Relaxed surfaces of Pd4Pt4Sn (I4/mmm)

Miller indices refer to the conventional cell with roughly a = 8.5 Å, c = 4.0 Å. A slab's termination, or an adsorbate's site, needn't be the most stable one. Unless it was free, the lattice is the bulk crystal's, which may come from another functional.

A (301) slab (20 Pd, 20 Pt and 5 Sn atoms), relaxed in r2SCAN:
45
Lattice="8.3852 0 0 4.1762 7.2712 0 0 0 23.4314" pbc="T T F"
Sn 2.773 1.605 7.114
Pd 5.539 1.574 7.144
Pd 8.324 1.586 7.116
Pd 4.123 4.019 7.144
Pd 5.521 6.428 7.116
Pt 6.951 4.023 7.228
Pt 9.694 4.045 7.195
Pt 8.336 6.391 7.195
Pt 11.092 6.421 7.186
Pt 4.162 2.409 9.44
Pt 6.946 2.413 9.449
Pd 9.744 2.394 9.429
Pt 5.551 4.821 9.449
Pd 6.929 7.257 9.429
Sn 12.54 7.259 9.371
Pt 8.337 4.826 9.507
Pd 11.143 4.822 9.469
Pd 9.732 7.261 9.469
Pt 1.404 0.813 11.7
Pt 4.187 0.832 11.716
Pd 7.003 0.812 11.682
Pt 2.806 3.216 11.716
Pt 5.589 3.235 11.732
Pd 8.375 3.236 11.75
Pd 4.192 5.668 11.682
Pd 6.978 5.651 11.75
Sn 9.777 5.66 11.716
Pt 11.218 6.493 13.924
Pt 2.831 1.639 13.991
Pt 8.433 1.635 13.983
Pd 5.635 1.654 14.002
Pd 4.24 4.062 14.002
Pd 9.823 4.058 13.962
Pt 5.618 6.498 13.983
Pd 8.411 6.497 13.962
Sn 7.014 4.06 14.061
Pt 0.042 0.025 16.204
Pt 5.685 0.003 16.236
Pt 2.834 4.928 16.236
Pt 8.462 4.898 16.245
Pd 2.87 0.029 16.287
Sn 4.22 2.443 16.317
Pd 1.454 2.474 16.287
Pd 7.055 2.462 16.316
Pd 5.649 4.891 16.316

A (110) slab (12 Pd, 12 Pt and 3 Sn atoms), relaxed in r2SCAN with the first 9 atoms held:
27
Lattice="3.9451 0 0 1.9726 5.9408 0 0 0 30.1279" pbc="T T F"
Sn 0 0 13.081
Pd 1.973 1.975 13.081
Pd 3.945 3.966 13.081
Pd 1.973 0 15.055
Pt 3.945 1.988 15.068
Pt 1.973 3.953 15.068
Pd 0 0 17.047
Pt 1.973 1.988 17.034
Pt 3.945 3.953 17.034
Pd 3.945 1.909 7.147
Pd 1.973 4.032 7.147
Sn 1.973 0 7.162
Pt 1.973 1.994 9.116
Pt 3.945 3.947 9.116
Pd 0 0 9.154
Pd 1.973 0 11.12
Pt 3.945 1.991 11.092
Pt 1.973 3.95 11.092
Sn 1.973 0 19.009
Pd 3.945 1.972 19.025
Pd 1.973 3.969 19.025
Pd 0 0 21.014
Pt 1.973 1.954 20.987
Pt 3.945 3.987 20.987
Pt 3.945 2.018 22.871
Pt 1.973 3.923 22.871
Pd 1.973 0 23.016

A (411) slab (48 Pd, 48 Pt and 12 Sn atoms), relaxed in r2SCAN:
108
Lattice="8.3852 0 0 2.8496 18.3434 0 0 0 25.1479" pbc="T T F"
Sn 7.013 4.701 7.249
Pd 1.377 4.701 7.279
Pd 4.236 4.807 7.278
Pd 8.361 2.403 7.814
Pt 5.564 2.443 7.867
Pt 2.809 2.458 7.886
Pt 4.221 11.64 7.929
Pt 6.945 11.584 7.936
Pd 9.766 11.723 7.866
Pd 1.377 0.122 8.336
Pd 2.757 9.365 8.286
Pt 5.565 9.355 8.34
Pt 4.175 0.19 8.413
Pt 6.938 0.17 8.427
Pt 8.367 9.367 8.367
Pd 1.379 7.042 8.832
Sn 4.187 7.048 8.826
Pd 6.973 7.015 8.808
Pd 2.782 16.182 8.908
Sn 5.635 16.162 8.883
Pd 8.414 16.206 8.934
Pd 7.006 13.869 9.42
Pt 4.201 13.863 9.452
Pt 9.811 13.886 9.543
Pt 2.798 4.709 9.618
Pd 5.6 4.706 9.631
Pt 8.401 4.707 9.616
Pt 1.406 2.355 10.211
Pd 7.003 2.351 10.242
Pt 2.807 11.567 10.204
Pd 8.403 11.56 10.226
Pt 4.193 2.356 10.256
Pt 5.607 11.551 10.259
Pd 6.98 9.148 10.749
Pd 4.182 9.177 10.731
Sn 9.798 9.153 10.691
Sn 2.863 18.313 10.744
Pd 5.629 18.323 10.779
Pd 8.429 18.319 10.825
Pd 2.806 6.84 11.327
Pt 5.592 6.828 11.35
Pt 8.395 6.822 11.34
Pd 4.226 15.982 11.316
Pt 7.015 15.975 11.342
Pt 9.818 15.986 11.38
Pt 8.415 13.694 11.949
Pt 1.417 4.494 12.021
Pd 4.199 4.498 12.046
Pt 7.024 4.512 12.007
Pt 2.819 13.686 11.973
Pd 5.611 13.681 11.955
Pd 9.82 11.3 12.544
Pd 2.807 2.131 12.603
Sn 5.608 2.133 12.578
Pd 8.419 2.106 12.568
Pd 4.208 11.325 12.579
Sn 7.019 11.298 12.57
Pt 2.825 8.936 13.127
Pt 5.603 8.918 13.141
Pd 8.428 8.933 13.102
Pt 4.272 18.088 13.174
Pt 7.062 18.08 13.199
Pd 9.866 18.093 13.193
Pd 1.436 6.591 13.821
Pt 4.232 6.608 13.808
Pt 7.034 6.602 13.798
Pd 2.865 15.792 13.832
Pt 5.659 15.788 13.768
Pt 8.462 15.799 13.806
Pd 7.047 13.455 14.323
Pd 5.647 4.283 14.399
Pd 8.445 4.254 14.417
Sn 4.228 13.461 14.404
Pd 9.848 13.451 14.369
Sn 2.829 4.278 14.457
Pt 1.434 1.864 14.943
Pd 4.224 1.871 14.922
Pt 7.02 1.88 14.889
Pt 2.836 11.076 14.937
Pd 5.624 11.08 14.906
Pt 8.434 11.075 14.892
Pt 1.444 8.722 15.53
Pt 4.226 8.724 15.532
Pd 7.027 8.725 15.516
Pt 5.666 17.888 15.605
Pt 2.891 17.911 15.696
Pd 8.471 17.905 15.728
Pd 4.31 15.592 16.24
Pd 7.063 15.569 16.214
Pd 2.862 6.389 16.316
Pd 5.654 6.416 16.34
Sn 8.44 6.383 16.322
Sn 9.841 15.612 16.265
Pt 8.452 13.241 16.735
Pt 5.689 13.26 16.721
Pt 4.26 4.064 16.781
Pt 7.062 4.075 16.807
Pd 2.865 13.309 16.812
Pd 1.485 4.065 16.862
Pt 5.682 1.847 17.212
Pt 8.406 1.791 17.219
Pd 2.861 1.708 17.282
Pd 4.266 11.028 17.334
Pt 7.063 10.988 17.281
Pt 9.818 10.973 17.262
Pd 8.391 8.624 17.87
Pd 2.865 8.73 17.869
Sn 5.613 8.73 17.898

A (211) slab (32 Pd, 32 Pt and 8 Sn atoms), relaxed in r2SCAN:
72
Lattice="8.3852 0 0 2.7842 12.206 0 0 0 25.171" pbc="T T F"
Pd 2.83 11.674 7.241
Sn 8.393 11.679 7.231
Pd 5.668 11.701 7.257
Pt 1.456 1.647 8.142
Pd 7.027 1.667 8.079
Pd 8.435 7.768 8.123
Pt 4.233 1.655 8.173
Pt 2.877 7.839 8.191
Pt 5.618 7.83 8.22
Pd 8.42 3.823 8.926
Pt 4.248 10.044 8.948
Pt 7.018 10.022 8.931
Pd 9.802 10.014 8.907
Pt 2.83 3.789 8.976
Pt 5.603 3.776 9.008
Sn 1.405 6.037 9.634
Pd 4.226 6.032 9.727
Pd 6.993 6.035 9.74
Sn 0.01 0.028 9.896
Pd 2.828 0.014 9.974
Pd 5.63 0.015 9.961
Pt 8.38 8.4 10.733
Pd 1.397 2.238 10.849
Pd 2.812 8.384 10.778
Pt 5.599 8.369 10.779
Pt 4.22 2.235 10.889
Pt 6.995 2.24 10.852
Pd 2.789 4.507 11.628
Pt 8.37 4.492 11.634
Pt 5.597 4.499 11.655
Pd 4.186 10.635 11.726
Pt 6.994 10.603 11.731
Pt 9.765 10.626 11.728
Pd 9.758 6.729 12.425
Sn 4.166 6.724 12.498
Pd 6.981 6.74 12.517
Pd 8.364 0.643 12.654
Sn 2.794 0.659 12.673
Pd 5.587 0.654 12.746
Pt 2.75 8.986 13.44
Pd 5.558 8.954 13.445
Pt 8.365 8.963 13.443
Pt 1.363 2.884 13.516
Pd 4.172 2.876 13.543
Pt 6.976 2.891 13.537
Pt 2.741 5.149 14.282
Pd 5.563 5.145 14.322
Pt 8.351 5.143 14.319
Pt 4.145 11.22 14.392
Pd 6.933 11.205 14.393
Pt 9.75 11.189 14.438
Pd 4.132 7.369 15.197
Pd 9.716 7.368 15.21
Sn 6.951 7.355 15.275
Pd 8.353 1.348 15.431
Pd 2.734 1.351 15.444
Sn 5.555 1.346 15.537
Pt 1.358 3.607 16.163
Pt 4.13 3.594 16.195
Pd 6.925 3.56 16.245
Pt 5.496 9.545 16.223
Pt 2.726 9.567 16.24
Pd 8.328 9.575 16.264
Pt 2.727 5.728 16.997
Pt 5.505 5.736 17.029
Pt 6.867 11.75 16.98
Pt 4.126 11.759 16.95
Pd 9.695 11.821 17.048
Pd 8.319 5.716 17.092
Pd 4.077 7.888 17.914
Pd 6.914 7.915 17.93
Sn 9.736 7.91 17.94

A (411) slab (24 Pd, 24 Pt and 6 Sn atoms), relaxed in r2SCAN with the first 24 atoms held:
54
Lattice="8.3852 0 0 1.4248 9.1717 0 0 0 24.5461" pbc="T T F"
Sn 0 0 10.162
Pd 5.594 0.003 10.164
Pd 4.216 9.169 10.159
Pd 2.817 6.828 10.761
Pt 5.617 6.823 10.774
Pt 8.402 6.816 10.767
Pt 1.409 4.478 11.36
Pd 4.209 4.473 11.373
Pt 7.009 4.486 11.366
Pd 2.81 2.133 11.975
Sn 5.601 2.129 11.972
Pd 8.392 2.126 11.97
Pt 5.618 8.945 12.578
Pt 2.833 8.953 12.585
Pd 8.418 8.957 12.571
Pd 1.425 6.603 13.183
Pt 4.225 6.615 13.177
Pt 7.01 6.607 13.17
Sn 2.817 4.259 13.783
Pd 5.608 4.256 13.78
Pd 8.411 4.262 13.785
Pt 1.409 1.903 14.388
Pd 4.209 1.915 14.382
Pt 7.009 1.911 14.395
Pt 2.81 2.44 7.336
Pt 5.533 2.394 7.343
Pd 8.374 2.523 7.271
Pd 1.355 0.155 7.737
Pt 4.158 0.151 7.763
Pt 6.971 0.183 7.806
Pd 1.383 7.031 8.318
Sn 4.216 6.993 8.322
Pd 7.012 7.033 8.33
Pd 5.601 4.705 8.833
Pt 2.791 4.692 8.862
Pt 8.407 4.718 8.934
Pt 1.399 2.382 9.61
Pt 4.199 2.378 9.649
Pd 7.003 2.4 9.622
Pt 1.442 8.711 14.963
Pt 4.233 8.717 14.958
Pd 7.024 8.718 14.953
Pd 2.862 6.373 15.65
Pd 5.652 6.4 15.72
Sn 8.424 6.372 15.693
Pt 7.024 4.042 16.194
Pd 1.449 4.084 16.228
Pt 4.26 4.066 16.177
Pt 8.402 1.765 16.734
Pd 2.843 1.82 16.798
Pt 5.637 1.795 16.765
Pd 8.39 8.591 17.301
Pd 2.874 8.677 17.29
Sn 5.617 8.694 17.332

A (101) slab (12 Pd, 12 Pt and 3 Sn atoms), relaxed in r2SCAN:
27
Lattice="6.2597 0 0 0.6216 6.2288 0 0 0 23.8115" pbc="T T F"
Pd 2.502 0.307 7.262
Pd 0.553 2.459 7.262
Pt 4.908 4.442 7.346
Sn 6.824 6.177 8.041
Pt 4.336 2.03 8.352
Pt 2.451 4.113 8.352
Pt 1.876 1.698 9.54
Pd 6.257 3.776 9.599
Pd 4.378 5.851 9.599
Pd 5.65 1.303 10.696
Pt 3.744 3.389 10.739
Pd 1.858 5.492 10.696
Pt 3.125 0.965 11.906
Pt 1.27 3.014 11.906
Sn 5.638 5.103 11.906
Pt 0.651 0.589 13.073
Pd 5.005 2.675 13.115
Pd 3.159 4.715 13.115
Pd 4.398 0.203 14.212
Pd 0.638 4.356 14.212
Pt 2.519 2.28 14.271
Pt 6.318 1.948 15.459
Pt 2.566 6.094 15.459
Sn 4.452 4.03 15.77
Pd 3.842 1.52 16.549
Pd 1.893 3.672 16.549
Pt 6.368 5.765 16.465

A (211) slab (16 Pd, 16 Pt and 4 Sn atoms), relaxed in r2SCAN with the first 12 atoms held:
36
Lattice="6.2597 0 0 -1.8648 8.1752 0 0 0 24.2668" pbc="T T F"
Pd 3.764 0.859 10.773
Pt 3.13 3.586 10.765
Pt 2.509 6.301 10.775
Pd 1.252 1.714 11.677
Pt 0.643 4.447 11.675
Pt 0.022 7.161 11.685
Sn 5.017 2.572 12.585
Pd 4.395 5.293 12.589
Pd 3.773 8.026 12.582
Pt 3.13 0.698 13.496
Pd 2.521 3.431 13.494
Pt 1.887 6.158 13.486
Pd 0.568 0.154 7.249
Pd -0.079 2.911 7.233
Sn -0.664 5.566 7.209
Pd 3.115 6.467 8.019
Pt 4.356 1.047 8.087
Pt 3.739 3.734 8.102
Pt 1.906 1.898 8.901
Pt 1.299 4.604 8.904
Pd 0.676 7.332 8.884
Pd -0.594 2.736 9.91
Pd -1.225 5.473 9.878
Sn -1.858 8.166 9.856
Pt 0.613 1.541 14.323
Pd -0.005 4.272 14.336
Pt -0.624 6.995 14.371
Pd 4.366 2.37 15.376
Sn 3.746 5.133 15.445
Pd 3.109 7.848 15.365
Pt 2.526 0.521 16.156
Pt 1.936 3.239 16.177
Pd 1.315 5.982 16.224
Pt 0.144 1.411 16.921
Pt -0.473 4.093 16.953
Pd -1.146 6.823 17.02
